Relaxed structures: P4mm BaTiO3(110) on I41/amd NbBO4(100)

3 cells of BaTiO3(110) on 2 of NbBO4(100), with [1-10] along [001]; the film is strained by +2.6% and −2.5% in the plane and +0.3% along its normal. The learned potential PET-MAD placed the film on the substrate, for up to three pairs of terminations. DFT then relaxed up to 6 Å on each side of the interface, with the rest of the substrate held and the rest of the film rigid, and the same atoms of each slab alone.

The strained slab of P4mm BaTiO3(110) alone (21 Ba, 63 O and 21 Ti atoms), relaxed in r2SCAN+rVV10:
105
Lattice="5.4821 0 0 0 12.4323 0 0 0 33.6" pbc="T T F"
O 4.77 3.103 7.194
O 4.77 7.247 7.194
O 4.77 11.391 7.194
Ba 3.434 1.099 8.149
Ba 3.434 5.243 8.149
Ba 3.434 9.387 8.149
O 0.747 0.975 8.404
O 0.747 5.119 8.404
O 0.747 9.263 8.404
Ti 0.479 3.25 8.472
Ti 0.479 7.395 8.472
Ti 0.479 11.539 8.472
O 2.188 3.073 9.616
O 2.188 7.217 9.616
O 2.188 11.361 9.616
O 4.854 3.123 9.891
O 4.854 7.267 9.891
O 4.854 11.411 9.891
O 3.377 0.961 11.13
Ti 3.304 3.283 11.138
O 3.377 5.106 11.13
Ti 3.304 7.427 11.138
O 3.377 9.25 11.13
Ti 3.304 11.572 11.138
Ba 0.629 1.123 11.186
Ba 0.629 5.268 11.186
Ba 0.629 9.412 11.186
O 1.995 3.108 12.517
O 1.995 7.252 12.517
O 1.995 11.396 12.517
O 4.738 3.102 12.602
O 4.738 7.246 12.602
O 4.738 11.39 12.602
O 0.637 0.96 13.978
Ba 3.342 1.128 13.973
Ti 0.561 3.275 13.97
O 0.637 5.105 13.978
Ba 3.342 5.272 13.973
Ti 0.561 7.419 13.97
O 0.637 9.249 13.978
Ba 3.342 9.416 13.973
Ti 0.561 11.563 13.97
O 2.013 3.102 15.399
O 4.753 3.101 15.384
O 2.013 7.246 15.399
O 4.753 7.245 15.384
O 2.013 11.39 15.399
O 4.753 11.389 15.384
O 3.378 0.96 16.799
Ba 0.601 1.128 16.794
Ti 3.302 3.275 16.79
O 3.378 5.105 16.799
Ba 0.601 5.272 16.794
Ti 3.302 7.419 16.79
O 3.378 9.249 16.799
Ba 0.601 9.416 16.794
Ti 3.302 11.563 16.79
O 2.012 3.101 18.205
O 4.754 3.102 18.22
O 2.012 7.245 18.205
O 4.754 7.246 18.22
O 2.012 11.389 18.205
O 4.754 11.39 18.22
O 0.637 0.96 19.62
Ba 3.342 1.128 19.615
Ti 0.561 3.275 19.611
O 0.637 5.105 19.62
Ba 3.342 5.272 19.615
Ti 0.561 7.419 19.611
O 0.637 9.249 19.62
Ba 3.342 9.416 19.615
Ti 0.561 11.563 19.611
O 2.013 3.102 21.04
O 4.753 3.101 21.025
O 2.013 7.246 21.04
O 4.753 7.245 21.025
O 2.013 11.39 21.04
O 4.753 11.389 21.025
Ba 0.618 1.128 22.403
Ba 0.618 5.272 22.403
Ba 0.618 9.416 22.403
O 3.363 0.958 22.459
Ti 3.294 3.281 22.455
O 3.363 5.102 22.459
Ti 3.294 7.425 22.455
O 3.363 9.246 22.459
Ti 3.294 11.569 22.455
O 4.831 3.12 23.718
O 4.831 7.264 23.718
O 4.831 11.408 23.718
O 2.166 3.065 23.964
O 2.166 7.21 23.964
O 2.166 11.354 23.964
Ti 0.469 3.257 25.124
Ti 0.469 7.401 25.124
Ti 0.469 11.545 25.124
O 0.744 0.972 25.201
O 0.744 5.116 25.201
O 0.744 9.261 25.201
Ba 3.428 1.105 25.454
Ba 3.428 5.25 25.454
Ba 3.428 9.394 25.454
O 4.771 3.1 26.416
O 4.771 7.244 26.416
O 4.771 11.388 26.416
